Relaxed point defects in B2CS (I-42d)

Each is one defect in a periodic cell, named by the atoms that it adds and removes. Nearby atoms may have rearranged, and its site needn't be the most stable one. Unless it was free, the lattice is the bulk crystal's, which may come from another functional.

S in place of one B atom (B47C24S25, charge +1), loosely relaxed in r2SCAN:
96
Lattice="-6.2234 -6.2234 -4.1004 6.2234 -6.2234 -4.1004 4.1489 -4.1489 8.2008" pbc="T T T"
S 0.51 -11.725 -6.869
C -0.098 -10.259 -6.067
B -1.118 -11.12 -5.054
B 1.057 -9.554 -5.104
S 0 -12.444 -4.099
C 2.072 -10.38 -4.114
S -4.144 -8.293 -4.111
S 0.001 -8.288 -4.099
S 4.117 -8.329 -4.105
B 2.848 -13.492 -3.069
B 1.306 -11.413 -3.082
B -1.307 -9.335 -3.068
B 2.837 -9.344 -3.078
B -2.792 -7.27 -3.122
B 1.309 -7.255 -3.073
B 5.409 -7.313 -3.063
B -1.287 -5.18 -3.087
B 2.829 -5.186 -3.079
C 2.079 -12.448 -2.057
S 0.003 -10.373 -2.057
S 4.15 -10.371 -2.059
C 2.071 -8.301 -2.056
S 0.007 -6.218 -2.052
C -2.053 -4.138 -2.063
C 2.074 -4.142 -2.056
C -2.066 -8.296 -2.043
C 6.234 -8.316 -2.048
S -4.027 -6.306 -1.997
S 4.11 -6.22 -2.04
B 1.036 -13.211 -1.039
B 3.119 -11.673 -1.039
B -3.105 -9.08 -1.018
B 1.037 -9.065 -1.03
B 5.186 -9.078 -1.024
B 7.274 -7.584 -0.994
B -1.025 -7.52 -1.026
B 3.097 -7.537 -1.019
B -3.074 -4.879 -1.024
B 1.041 -4.916 -1.03
B -1.026 -3.378 -1.027
B 3.101 -3.374 -1.03
C 0.008 -12.444 -0.008
C 4.159 -12.439 -0.013
S -2.058 -10.363 -0.005
S 2.082 -10.368 -0.015
S 6.225 -10.376 -0.002
C 0.006 -8.29 -0.004
C 4.153 -8.296 -0.01
S -2.062 -6.219 0.004
S 2.073 -6.22 0
C 0.009 -4.143 -0.007
C 4.111 -4.132 0.032
B 3.36 -13.433 0.998
B 0.777 -11.398 1.006
B 4.923 -11.404 1.017
B -0.759 -9.327 1.016
B 3.386 -9.329 1.015
B 7.521 -9.349 1.03
B 0.778 -7.255 1.019
B 4.914 -7.264 1.023
B -0.752 -5.17 1.023
B 3.36 -5.186 1.041
B 0.773 -3.121 1.026
S 2.071 -12.435 2.041
S 6.233 -12.444 2.036
C 0.016 -10.361 2.038
C 4.158 -10.368 2.038
C 8.29 -10.38 2.042
S 2.094 -8.295 2.036
S 6.224 -8.297 2.047
C 0.011 -6.207 2.036
C 4.155 -6.219 2.045
S -2.056 -8.295 2.053
S 2.076 -4.145 2.052
B -1.008 -11.164 3.018
B 9.31 -9.581 3.026
B 3.126 -11.129 3.056
B 7.254 -11.147 3.072
B 1.062 -9.581 3.058
B 5.189 -9.602 3.068
B -1.002 -6.982 3.073
B 3.122 -6.986 3.068
B 5.191 -5.453 3.069
B 1.048 -5.443 3.07
C 2.098 -10.367 4.083
C 6.223 -10.373 4.096
S 4.158 -8.295 4.089
S 8.298 -8.298 4.095
S 0.102 -8.23 4.051
C 2.104 -6.195 4.092
C 2.079 -2.1 4.123
B 5.46 -7.262 5.11
B 1.344 -7.244 5.093
B 2.857 -5.173 5.113
S 4.155 -6.225 6.138
C 4.061 -4.263 8.081

S in place of one B atom (B47C24S25, charge +2, atomic moments summing to 0.7 μB), loosely relaxed in r2SCAN:
96
Lattice="-6.2234 -6.2234 -4.1004 6.2234 -6.2234 -4.1004 4.1489 -4.1489 8.2008" pbc="T T T"
S 0.718 -11.462 -7.138
C -0.098 -10.321 -6.058
B -1.101 -11.171 -5.066
B 1.055 -9.566 -5.091
C 2.072 -10.376 -4.101
S -0.004 -8.296 -4.097
S 4.124 -8.324 -4.102
C 6.123 -6.343 -4.142
C 2.072 -6.227 -4.101
B 2.836 -13.486 -3.07
B 1.304 -11.41 -3.072
B -1.311 -9.343 -3.073
B 2.838 -9.342 -3.064
B -2.805 -7.282 -3.126
B 1.311 -7.26 -3.07
B 5.38 -7.339 -3.056
B -1.284 -5.186 -3.079
B 2.829 -5.191 -3.076
C 2.074 -12.448 -2.051
S 4.147 -10.378 -2.05
S 0.004 -6.225 -2.052
C 2.073 -4.15 -2.054
C -2.056 -4.141 -2.053
S -0.002 -10.371 -2.049
C -2.076 -8.292 -2.044
C 2.071 -8.301 -2.049
C 6.217 -8.315 -2.049
S -4.09 -6.29 -1.997
S 4.126 -6.233 -2.041
B 1.026 -13.209 -1.038
B 3.11 -11.678 -1.029
B -3.111 -9.074 -1.02
B 1.035 -9.067 -1.025
B 5.181 -9.083 -1.021
B 7.23 -7.569 -1
B -1.029 -7.525 -1.026
B 3.101 -7.541 -1.016
B -3.079 -4.873 -1.01
B 1.039 -4.922 -1.028
B -1.022 -3.38 -1.022
B 3.104 -3.391 -1.031
C 4.156 -12.451 0.001
C 0.001 -12.446 -0.003
S -2.061 -10.362 -0.001
S 2.077 -10.373 -0.004
S 6.223 -10.377 -0.001
C 0.003 -8.294 0
C 4.154 -8.302 -0.007
C 8.296 -8.307 0.009
S -2.071 -6.228 0
S 2.074 -6.223 -0.001
S 6.22 -6.226 0.009
C 0.007 -4.143 -0.007
C 4.122 -4.148 0.019
S 2.076 -2.08 -0.005
B 3.334 -13.447 1.003
B 0.771 -11.406 1.01
B 4.922 -11.405 1.021
B -0.761 -9.333 1.018
B 3.395 -9.338 1.012
B 7.514 -9.339 1.028
B 0.775 -7.25 1.012
B 4.91 -7.27 1.028
B -0.76 -5.165 1.016
B 3.364 -5.192 1.038
B 0.771 -3.123 1.029
S 6.227 -12.452 2.04
C 4.157 -10.374 2.044
C 8.288 -10.376 2.047
S 2.106 -8.298 2.02
C 0.007 -6.199 2.029
C 4.153 -6.223 2.047
S 2.07 -12.443 2.052
C 0.007 -10.37 2.052
S -2.059 -8.307 2.064
S 6.22 -8.299 2.05
S 2.076 -4.144 2.053
B -1.015 -11.186 3.039
B 1.087 -9.614 3.037
B 9.293 -9.583 3.046
B 3.128 -11.14 3.062
B 7.252 -11.144 3.078
B 5.188 -9.604 3.072
B -1.023 -6.962 3.058
B 3.128 -6.986 3.071
B 5.188 -5.455 3.07
B 1.05 -5.431 3.067
S 0.223 -8.146 3.954
C 2.092 -10.373 4.091
S 4.155 -8.298 4.097
S 8.284 -8.299 4.097
C 2.112 -6.185 4.093
B 5.461 -7.266 5.116
B 1.369 -7.222 5.128
B 2.862 -5.159 5.117
S 4.15 -6.222 6.142

B in place of one S atom (B49C24S23, charge +1), loosely relaxed in r2SCAN:
96
Lattice="-6.2234 -6.2234 -4.1004 6.2234 -6.2234 -4.1004 4.1489 -4.1489 8.2008" pbc="T T T"
B 0.774 -11.417 -7.171
C 0.021 -10.388 -6.145
B 1.036 -9.599 -5.136
B -1.011 -11.206 -5.001
B 0.032 -12.422 -4.439
C 2.065 -10.401 -4.135
S -4.149 -8.295 -4.096
S 0.001 -8.3 -4.106
S 4.138 -8.301 -4.106
C -2.077 -6.223 -4.1
C 6.222 -6.224 -4.1
B 2.865 -13.486 -3.083
B -1.31 -9.336 -3.086
B 2.854 -9.328 -3.057
B -2.845 -7.272 -3.071
B 1.3 -7.255 -3.087
B 5.449 -7.254 -3.064
B -1.304 -5.19 -3.078
B 2.849 -5.174 -3.075
B 1.392 -11.346 -3.033
C 2.062 -12.449 -2.087
S 0.004 -10.41 -2.094
S 4.153 -10.374 -2.053
C -2.068 -8.303 -2.051
C 2.067 -8.3 -2.061
S 0.002 -6.222 -2.053
C -2.067 -4.148 -2.056
C 2.076 -4.146 -2.052
C 6.198 -8.284 -2.044
S -4.153 -6.223 -2.034
S 4.162 -6.226 -2.032
B 1.035 -13.206 -1.036
B 3.12 -11.659 -1.018
B -3.105 -9.07 -1.026
B 1.049 -9.06 -1.027
B 5.195 -9.062 -1.024
B -1.032 -7.534 -1.032
B 3.106 -7.51 -1.039
B -3.102 -4.93 -1.045
B 1.037 -4.911 -1.03
B -1.032 -3.38 -1.028
B 3.111 -3.38 -1.023
B 7.245 -7.453 -0.897
C 4.146 -12.456 -0.002
C 0.006 -12.447 -0.009
S -2.063 -10.381 -0.014
S 2.078 -10.37 -0.006
S 6.224 -10.372 -0.001
C -4.13 -8.303 0.004
C 0.003 -8.307 -0.009
C 4.158 -8.273 -0.028
S -2.065 -6.224 -0.008
S 2.07 -6.22 -0.007
C 0.001 -4.142 0.003
C 4.136 -4.146 0.005
B 3.363 -13.498 1.029
B 0.768 -11.413 1.028
B 4.919 -11.411 1.021
B -0.768 -9.342 1.019
B 3.372 -9.337 1.049
B 7.54 -9.335 1.014
B 0.771 -7.262 1.016
B -0.761 -5.188 1.018
B 3.367 -5.183 1.015
B 0.782 -3.097 1.034
B 4.816 -7.339 1.084
S 6.224 -12.448 2.044
C 0 -10.376 2.049
C 4.152 -10.37 2.047
C 8.299 -10.372 2.046
S 6.232 -8.261 2.007
C 0.002 -6.225 2.047
C 4.167 -6.225 2.016
S 2.076 -12.453 2.051
S -2.068 -8.3 2.053
S 2.072 -8.3 2.051
S 2.073 -4.146 2.052
B -1.04 -11.147 3.078
B 3.107 -11.149 3.075
B 7.26 -11.138 3.07
B 1.031 -9.613 3.078
B 5.179 -9.602 3.076
B 9.337 -9.605 3.072
B -1.034 -6.998 3.072
B 3.106 -7.017 3.079
B 1.041 -5.453 3.068
B 5.197 -5.464 3.062
C 6.231 -10.367 4.095
S 0.003 -8.303 4.1
S 4.156 -8.298 4.096
S 8.297 -8.299 4.091
C 2.08 -6.222 4.092
B 1.307 -7.266 5.119
B 5.458 -7.257 5.123
B 2.85 -5.186 5.12
S 4.15 -6.223 6.148

B in place of one S atom (B49C24S23, charge +3), loosely relaxed in r2SCAN:
96
Lattice="-6.2234 -6.2234 -4.1004 6.2234 -6.2234 -4.1004 4.1489 -4.1489 8.2008" pbc="T T T"
B 0.767 -11.418 -7.181
C 0.014 -10.41 -6.12
B -1.062 -11.117 -5.131
B 1.043 -9.582 -5.128
B 0.073 -12.442 -4.068
C -2.052 -10.386 -4.073
C 2.062 -10.39 -4.138
S -4.145 -8.297 -4.1
S 0.005 -8.292 -4.101
S 4.14 -8.301 -4.106
B 2.869 -13.482 -3.081
B 1.296 -11.399 -3.099
B -1.279 -9.333 -3.078
B -2.832 -7.284 -3.084
B 5.457 -7.255 -3.077
B 1.305 -7.247 -3.077
B -1.307 -5.194 -3.073
B 2.839 -5.162 -3.087
B 2.858 -9.326 -3.05
C 2.047 -12.459 -2.082
S 0.006 -10.401 -2.078
S 4.144 -10.382 -2.061
C 2.069 -8.299 -2.064
S 0.002 -6.218 -2.052
C -2.072 -4.15 -2.061
C -2.075 -8.289 -2.046
C 6.206 -8.277 -2.032
S -4.186 -6.221 -2.025
S 4.185 -6.233 -2.023
C 2.082 -4.151 -2.046
B -3.101 -9.078 -1.057
B 3.118 -3.376 -1.052
B 1.029 -13.206 -1.029
B 3.112 -11.647 -1.016
B 5.194 -9.083 -1.023
B 1.059 -9.049 -1.017
B -1.027 -7.525 -1.027
B 3.115 -7.51 -1.023
B 7.267 -7.546 -1.022
B -3.107 -4.93 -1.032
B 1.037 -4.914 -1.028
B -1.036 -3.379 -1.027
C 4.143 -12.461 -0.002
C 0.004 -12.446 -0.007
S -2.076 -10.368 -0.005
S 2.076 -10.37 -0.007
S 6.219 -10.379 -0.001
C 0.003 -8.304 -0.011
C 4.163 -8.288 -0.035
C 8.274 -8.283 0.025
S -2.072 -6.223 -0.009
S 2.075 -6.221 -0.005
C -0.004 -4.145 0.002
B 3.344 -13.486 1.011
B 0.763 -11.403 1.026
B 4.92 -11.412 1.022
B -0.769 -9.332 1.02
B 7.521 -9.34 1.025
B 0.775 -7.26 1.023
B 4.916 -7.28 1.005
B -0.764 -5.191 1.021
B 3.372 -5.192 1.013
B 0.8 -3.117 1.012
B 3.383 -9.331 1.051
S 2.079 -12.452 2.049
S 6.222 -12.449 2.039
C -0.001 -10.372 2.044
C 4.152 -10.368 2.045
C 8.294 -10.376 2.046
S -2.076 -8.3 2.05
S 2.082 -8.297 2.045
S 6.233 -8.265 2.013
C 0 -6.227 2.046
C 4.189 -6.212 2.007
S 2.071 -4.147 2.052
B 3.111 -11.151 3.08
B -1.041 -11.142 3.065
B 7.26 -11.14 3.071
B 1.03 -9.613 3.079
B 5.172 -9.603 3.082
B 9.332 -9.606 3.066
B -1.039 -6.997 3.068
B 3.115 -7.027 3.078
B 1.038 -5.463 3.069
B 5.199 -5.452 3.069
C 2.067 -10.371 4.1
C 6.235 -10.365 4.098
S -0.003 -8.302 4.097
S 4.159 -8.298 4.093
S 8.296 -8.303 4.093
C 2.082 -6.223 4.084
B 1.304 -7.273 5.119
B 5.45 -7.253 5.122
B 2.844 -5.19 5.118
S 4.148 -6.224 6.145
C 4.145 -4.152 8.193

B in place of one S atom (B49C24S23, charge -1), loosely relaxed in r2SCAN:
96
Lattice="-6.2234 -6.2234 -4.1004 6.2234 -6.2234 -4.1004 4.1489 -4.1489 8.2008" pbc="T T T"
B 0.766 -11.418 -7.157
C -0.003 -10.378 -6.148
B 1.021 -9.612 -5.136
B -0.944 -11.213 -5.017
C 2.068 -10.393 -4.125
S -0.01 -8.301 -4.106
S 4.137 -8.297 -4.107
C 2.075 -6.228 -4.101
C 6.216 -6.223 -4.098
B 2.839 -13.491 -3.088
B -1.331 -9.337 -3.087
B 2.85 -9.334 -3.073
B 1.299 -7.265 -3.088
B 5.442 -7.254 -3.059
B -2.866 -7.247 -3.068
B -1.308 -5.186 -3.087
B 2.851 -5.194 -3.068
B 1.401 -11.333 -3.039
C 2.044 -12.452 -2.09
S -0.012 -10.424 -2.104
S 4.146 -10.381 -2.056
C -2.084 -8.298 -2.051
C 2.062 -8.307 -2.064
S -0.003 -6.227 -2.056
C 2.071 -4.152 -2.052
C -2.075 -4.149 -2.057
C 6.194 -8.284 -2.044
S -4.17 -6.236 -2.023
S 4.164 -6.227 -2.027
B -3.116 -4.934 -1.052
B 1.011 -13.231 -1.046
B 3.103 -11.664 -1.029
B -3.133 -9.056 -1.021
B 1.039 -9.076 -1.035
B 5.177 -9.051 -1.026
B -1.043 -7.536 -1.035
B 3.114 -7.534 -1.038
B 1.036 -4.921 -1.025
B -1.043 -3.381 -1.029
B 3.115 -3.394 -1.02
B 7.192 -7.412 -0.887
B 6.008 -6.386 -0.155
C 4.137 -12.452 -0.01
S 2.059 -10.382 -0.005
S 6.219 -10.368 -0.005
C -0.004 -8.311 -0.014
C 4.126 -8.319 -0.019
C 8.296 -8.296 0.008
S -2.075 -6.229 -0.011
S 2.075 -6.226 -0.005
C -0.006 -4.147 0
C 4.142 -4.149 0
S 2.065 -2.071 0.003
B 4.98 -7.182 0.94
B 3.38 -13.497 1.029
B 0.758 -11.422 1.02
B 4.912 -11.405 1.014
B -0.778 -9.342 1.017
B 3.386 -9.327 1.02
B 7.523 -9.319 1.033
B 0.774 -7.266 1.013
B -0.773 -5.193 1.016
B 3.391 -5.186 1.027
B 0.762 -3.095 1.037
S 2.069 -12.456 2.048
S 6.214 -12.447 2.046
C -0.008 -10.376 2.046
C 4.146 -10.373 2.045
C 8.296 -10.372 2.05
S 2.072 -8.3 2.045
S 6.201 -8.284 2.024
C -0.003 -6.227 2.043
S 2.062 -4.141 2.05
S -2.074 -8.298 2.051
C 4.135 -6.226 2.05
B -1.045 -11.145 3.08
B 3.105 -11.142 3.066
B 7.253 -11.142 3.068
B 1.033 -9.603 3.068
B 5.202 -9.591 3.061
B 9.33 -9.605 3.079
B -1.039 -6.998 3.07
B 3.108 -6.984 3.068
B 5.175 -5.478 3.059
B 1.032 -5.449 3.07
C 2.068 -10.373 4.095
S -0.004 -8.303 4.097
S 4.147 -8.302 4.092
S 8.291 -8.299 4.095
C 2.067 -6.223 4.099
C 6.215 -6.233 4.094
S 4.151 -4.15 4.089
B 1.298 -7.262 5.119
B 5.447 -7.269 5.121
B 2.839 -5.184 5.12
S 4.143 -6.225 6.15

B in place of one S atom (B49C24S23, charge -3), relaxed in r2SCAN:
96
Lattice="-6.2234 -6.2234 -4.1004 6.2234 -6.2234 -4.1004 4.1489 -4.1489 8.2008" pbc="T T T"
B 0.768 -11.424 -7.156
C 0.003 -10.381 -6.158
B 1.025 -9.646 -5.132
B -0.928 -11.262 -5.011
C 2.06 -10.386 -4.116
S -0.01 -8.308 -4.106
S 4.14 -8.299 -4.1
C 2.07 -6.234 -4.105
C 6.221 -6.223 -4.101
B 1.176 -11.532 -3.194
B 2.794 -13.483 -3.076
B -1.321 -9.353 -3.059
B 2.808 -9.368 -3.094
B 1.299 -7.277 -3.089
B 5.441 -7.252 -3.06
B -2.868 -7.232 -3.066
B -1.304 -5.182 -3.085
B 2.862 -5.225 -3.064
S 0.007 -10.397 -2.081
S 4.128 -10.387 -2.058
C 2.057 -8.313 -2.06
C 6.205 -8.294 -2.058
S -0.006 -6.229 -2.053
C 2.077 -4.159 -2.05
C -2.08 -4.148 -2.061
C 2.059 -12.461 -2.05
C -2.091 -8.29 -2.048
S -4.18 -6.24 -2.027
S 4.166 -6.215 -2.023
B 3.121 -7.542 -1.052
B 1.022 -13.234 -1.048
B 3.092 -11.698 -1.041
B 1 -9.09 -1.045
B -3.148 -9.04 -1.015
B 5.174 -9.035 -1.041
B -1.056 -7.53 -1.021
B -3.143 -4.921 -1.047
B 1.037 -4.924 -1.024
B -1.051 -3.378 -1.027
B 3.128 -3.404 -1.015
B 7.132 -7.416 -0.914
C 4.145 -12.449 -0.003
S -2.073 -10.371 -0.007
S 2.062 -10.38 -0.006
S 6.214 -10.361 -0.01
C -0.009 -8.297 0.002
C 4.142 -8.295 -0.017
C 8.281 -8.295 0.008
S -2.092 -6.223 -0.005
S 2.076 -6.228 -0.005
B 6.212 -6.227 -0.005
C -0.009 -4.152 -0.007
C 4.147 -4.151 0.008
S 2.069 -2.07 0.002
B 5.026 -7.147 0.904
B 3.39 -13.502 1.028
B 0.769 -11.419 1.017
B 4.92 -11.405 1.012
B -0.781 -9.336 1.025
B 3.399 -9.319 1.002
B 7.521 -9.314 1.037
B 0.768 -7.255 1.017
B -0.791 -5.188 1.018
B 3.407 -5.183 1.028
B 0.744 -3.101 1.033
S 6.218 -12.445 2.044
C -0.001 -10.375 2.047
C 4.15 -10.369 2.041
S 2.08 -8.294 2.038
S 6.2 -8.278 2.019
C -0.006 -6.22 2.046
C 4.148 -6.213 2.049
S 2.077 -12.457 2.051
C 8.295 -10.372 2.051
S -2.075 -8.299 2.053
S 2.058 -4.137 2.05
B 7.258 -11.151 3.069
B -1.039 -11.144 3.082
B 3.116 -11.143 3.069
B 1.041 -9.596 3.065
B 5.214 -9.593 3.053
B 9.331 -9.603 3.081
B -1.041 -6.997 3.071
B 3.12 -6.973 3.06
B 5.194 -5.452 3.052
B 1.03 -5.438 3.072
C 2.074 -10.367 4.091
S 0.004 -8.3 4.095
S 4.153 -8.298 4.089
S 8.292 -8.312 4.103
C 2.072 -6.218 4.096
C 6.22 -6.233 4.098
B 1.3 -7.255 5.117
B 5.459 -7.27 5.122
B 2.843 -5.176 5.119
S 4.146 -6.226 6.148

B in place of one S atom (B49C24S23, charge +2, atomic moments summing to 0.7 μB), loosely relaxed in r2SCAN:
96
Lattice="-6.2234 -6.2234 -4.1004 6.2234 -6.2234 -4.1004 4.1489 -4.1489 8.2008" pbc="T T T"
B 0.772 -11.422 -7.173
C 0.016 -10.413 -6.113
B -1.055 -11.13 -5.088
B 1.042 -9.588 -5.129
B 0.107 -12.508 -4.184
C -2.062 -10.379 -4.081
C 2.06 -10.395 -4.139
S -4.146 -8.297 -4.101
S 0.005 -8.294 -4.103
S 4.138 -8.302 -4.107
B 2.863 -13.488 -3.084
B 1.301 -11.385 -3.086
B -1.292 -9.331 -3.078
B 2.853 -9.331 -3.054
B -2.841 -7.274 -3.076
B 5.459 -7.257 -3.071
B 1.302 -7.25 -3.081
B -1.306 -5.192 -3.075
B 2.842 -5.163 -3.084
C 2.044 -12.461 -2.092
S 0.007 -10.398 -2.08
S 4.144 -10.382 -2.056
C -2.07 -8.296 -2.05
C 2.069 -8.299 -2.062
C 6.206 -8.293 -2.052
S 0.003 -6.22 -2.054
C -2.07 -4.15 -2.059
S -4.165 -6.227 -2.038
S 4.185 -6.231 -2.02
C 2.08 -4.149 -2.048
B 1.031 -13.209 -1.033
B 3.108 -11.652 -1.019
B -3.103 -9.073 -1.042
B 1.049 -9.054 -1.022
B 5.195 -9.07 -1.026
B -1.032 -7.529 -1.029
B 3.112 -7.511 -1.031
B 7.241 -7.49 -0.969
B -3.109 -4.932 -1.037
B 1.037 -4.915 -1.028
B -1.034 -3.381 -1.026
B 3.113 -3.376 -1.04
C 4.142 -12.462 -0.001
C 0.006 -12.447 -0.008
S -2.07 -10.375 -0.009
S 2.079 -10.367 -0.007
S 6.22 -10.373 -0.004
C 0.002 -8.302 -0.007
C 4.166 -8.276 -0.034
S -2.071 -6.224 -0.007
S 2.073 -6.222 -0.005
C -0.002 -4.147 0.001
B 3.347 -13.494 1.02
B 0.766 -11.407 1.024
B 4.919 -11.409 1.02
B -0.769 -9.337 1.019
B 7.531 -9.336 1.019
B 0.771 -7.261 1.021
B 4.888 -7.266 1.028
B -0.765 -5.191 1.019
B 3.367 -5.186 1.016
B 0.789 -3.11 1.021
B 3.384 -9.326 1.05
S 2.079 -12.452 2.049
S 6.22 -12.447 2.04
C 0.002 -10.373 2.046
C 4.153 -10.367 2.045
C 8.297 -10.374 2.048
S -2.072 -8.298 2.049
S 2.079 -8.295 2.047
S 6.236 -8.257 2.005
C -0.001 -6.226 2.047
C 4.173 -6.216 2.019
S 2.072 -4.148 2.051
B -1.038 -11.146 3.069
B 3.11 -11.148 3.079
B 7.26 -11.138 3.07
B 1.031 -9.611 3.079
B 5.172 -9.6 3.079
B 9.337 -9.605 3.069
B -1.038 -6.998 3.071
B 3.112 -7.014 3.078
B 1.038 -5.458 3.07
B 5.197 -5.454 3.067
C 2.071 -10.37 4.098
C 6.235 -10.363 4.096
S 0 -8.3 4.102
S 4.157 -8.296 4.095
S 8.297 -8.303 4.094
C 2.08 -6.222 4.09
C 2.081 -2.08 4.11
B 1.306 -7.268 5.121
B 5.454 -7.255 5.121
B 2.847 -5.188 5.12
S 4.149 -6.226 6.148
C 4.147 -4.151 8.197

S in place of one C atom (B92C45S47, charge +2), relaxed in r2SCAN:
184
Lattice="4.1489 8.2979 -8.2008 8.2979 -4.1489 8.2008 6.2234 -10.3724 -4.1004" pbc="T T T"
B 9.321 -4.962 -9.19
B 11.391 -3.387 -9.205
B 9.357 -0.76 -9.203
B 7.267 0.767 -9.227
C 8.292 -4.157 -8.19
C 12.441 -4.148 -8.203
S 10.374 -2.073 -8.192
C 8.306 0.001 -8.2
S 6.23 2.071 -8.203
B 7.52 -5.188 -7.164
B 11.673 -5.186 -7.173
B 9.063 -3.117 -7.167
B 13.211 -3.105 -7.179
B 7.535 -1.037 -7.172
B 11.687 -1.026 -7.169
B 9.074 1.039 -7.173
B 7.536 3.106 -7.183
B 4.911 5.154 -7.166
C 12.446 -6.221 -6.153
S 14.51 -4.142 -6.159
C 12.448 -2.071 -6.154
S 6.233 0 -6.154
S 10.377 0.003 -6.15
C 8.301 2.076 -6.153
S 6.224 4.146 -6.153
C 8.296 -6.227 -6.145
S 6.226 -4.147 -6.146
S 10.373 -4.148 -6.149
C 8.304 -2.074 -6.149
C 4.141 6.181 -6.117
B 7.259 -6.969 -5.114
B 11.414 -6.989 -5.122
B 9.339 -5.449 -5.121
B 13.475 -5.448 -5.128
B 7.268 -2.842 -5.123
B 11.413 -2.84 -5.126
B 5.201 -1.308 -5.133
B 9.342 -1.304 -5.124
B 13.486 -1.302 -5.132
B 7.266 1.304 -5.127
B 11.416 1.309 -5.131
B 5.185 2.835 -5.125
B 9.337 2.847 -5.133
B 7.254 5.458 -5.134
S 8.333 -8.268 -4.102
C 6.227 -6.214 -4.097
C 10.382 -6.215 -4.098
C 14.515 -6.223 -4.105
S 8.306 -4.145 -4.1
S 12.45 -4.144 -4.102
S 16.569 -4.118 -4.1
C 6.233 -2.074 -4.101
C 10.378 -2.072 -4.1
C 14.521 -2.07 -4.105
S 4.169 -0.001 -4.115
S 8.305 0.002 -4.102
S 12.452 -0.004 -4.111
C 6.226 2.075 -4.101
C 10.376 2.079 -4.104
S 4.148 4.134 -4.087
S 8.285 4.152 -4.118
B 11.155 -9.329 -3.074
B 13.744 -7.261 -3.073
B 5.468 -7.229 -3.063
B 9.632 -7.236 -3.059
B 7.006 -5.175 -3.074
B 11.151 -5.177 -3.073
B 15.269 -5.191 -3.086
B 5.47 -3.113 -3.078
B 9.611 -3.108 -3.073
B 13.753 -3.11 -3.08
B 2.893 -1.051 -3.113
B 7.004 -1.037 -3.076
B 11.15 -1.039 -3.077
B 5.464 1.032 -3.078
B 9.608 1.038 -3.08
B 2.843 3.104 -3.069
B 6.988 3.116 -3.079
B 11.136 3.131 -3.102
B 9.561 5.202 -3.114
B 7.161 -9.177 -2.919
B 17.738 -7.418 -2.921
C 14.528 -4.151 -2.053
C 6.235 -4.146 -2.05
S 4.167 -2.08 -2.057
S 8.306 -2.072 -2.05
S 12.454 -2.076 -2.052
C 2.121 -0.009 -2.086
C 6.232 0 -2.052
C 10.38 0.002 -2.051
C 14.531 -0.006 -2.056
S 12.446 2.048 -2.089
S 4.155 2.073 -2.05
S 8.297 2.073 -2.056
C 10.332 4.159 -2.088
S 8.325 -10.376 -2.015
C 6.236 -8.254 -2.016
C 10.382 -8.29 -2.048
C 14.518 -8.299 -2.049
S 4.154 -6.222 -2.048
S 8.311 -6.208 -2.043
S 12.451 -6.219 -2.05
S 16.573 -6.218 -2.015
C 10.382 -4.143 -2.049
B 13.478 -9.064 -1.025
B 9.366 -9.044 -0.998
B 7.28 -7.484 -0.99
B 11.419 -7.519 -1.021
B 15.534 -7.545 -0.997
B 5.204 -4.916 -1.026
B 9.348 -4.908 -1.021
B 13.487 -4.921 -1.026
B 3.139 -3.403 -1.043
B 7.271 -3.375 -1.025
B 11.418 -3.379 -1.024
B 5.202 -0.773 -1.028
B 9.338 -0.775 -1.024
B 13.493 -0.783 -1.031
B 11.419 0.743 -1.019
B 3.146 0.76 -1.037
B 7.262 0.768 -1.024
B 9.306 3.388 -1.041
S 10.379 -10.366 0.006
S 14.52 -10.366 -0.007
C 8.31 -8.286 0.009
C 12.45 -8.293 0.001
S 6.231 -6.208 0.014
S 10.38 -6.216 0.002
S 14.52 -6.223 0.009
C 4.16 -4.154 -0.004
C 8.305 -4.143 0.001
C 12.454 -4.149 -0.001
S 2.107 -2.106 0
S 6.229 -2.075 -0.001
S 10.377 -2.076 0
S 0.003 0 -0.001
C 4.161 0.002 -0.003
C 8.296 -0.004 0
C 12.451 -0.009 -0.001
S 10.344 2.045 -0.005
S 6.226 2.077 -0.002
B 13.199 -11.381 0.996
B 11.681 -9.324 1.025
B 9.081 -7.252 1.031
B 13.219 -7.26 1.027
B 7.539 -5.176 1.029
B 11.687 -5.186 1.024
B 4.927 -3.111 1.02
B 9.072 -3.11 1.026
B 13.223 -3.116 1.024
B 11.677 -1.051 1.024
B 3.406 -1.03 1.013
B 7.528 -1.041 1.024
B 9.046 1.017 1.039
S 14.528 -12.421 2.014
C 12.448 -10.365 2.047
S 10.379 -8.295 2.049
C 12.456 -6.223 2.048
S 10.378 -4.148 2.049
C 4.147 -2.069 2.043
C 8.298 -2.074 2.05
C 12.451 -2.078 2.049
S 6.225 0.004 2.047
C 8.306 -6.218 2.051
S 6.226 -4.143 2.051
S 10.369 -0.013 2.056
B 13.329 -13.587 2.917
B 11.393 -11.117 3.058
B 13.486 -9.591 3.074
B 11.422 -6.997 3.065
B 9.349 -5.458 3.067
B 11.414 -2.851 3.071
B 7.255 -2.836 3.068
B 5.184 -1.292 3.064
B 9.333 -1.312 3.075
S 12.455 -8.297 4.099
C 10.387 -6.229 4.09
S 8.301 -4.148 4.09
C 6.215 -2.064 4.089
C 10.374 -2.08 4.101
B 11.151 -9.337 5.115
B 9.628 -7.287 5.094
B 9.614 -3.132 5.102
B 9.496 -5.084 7.017
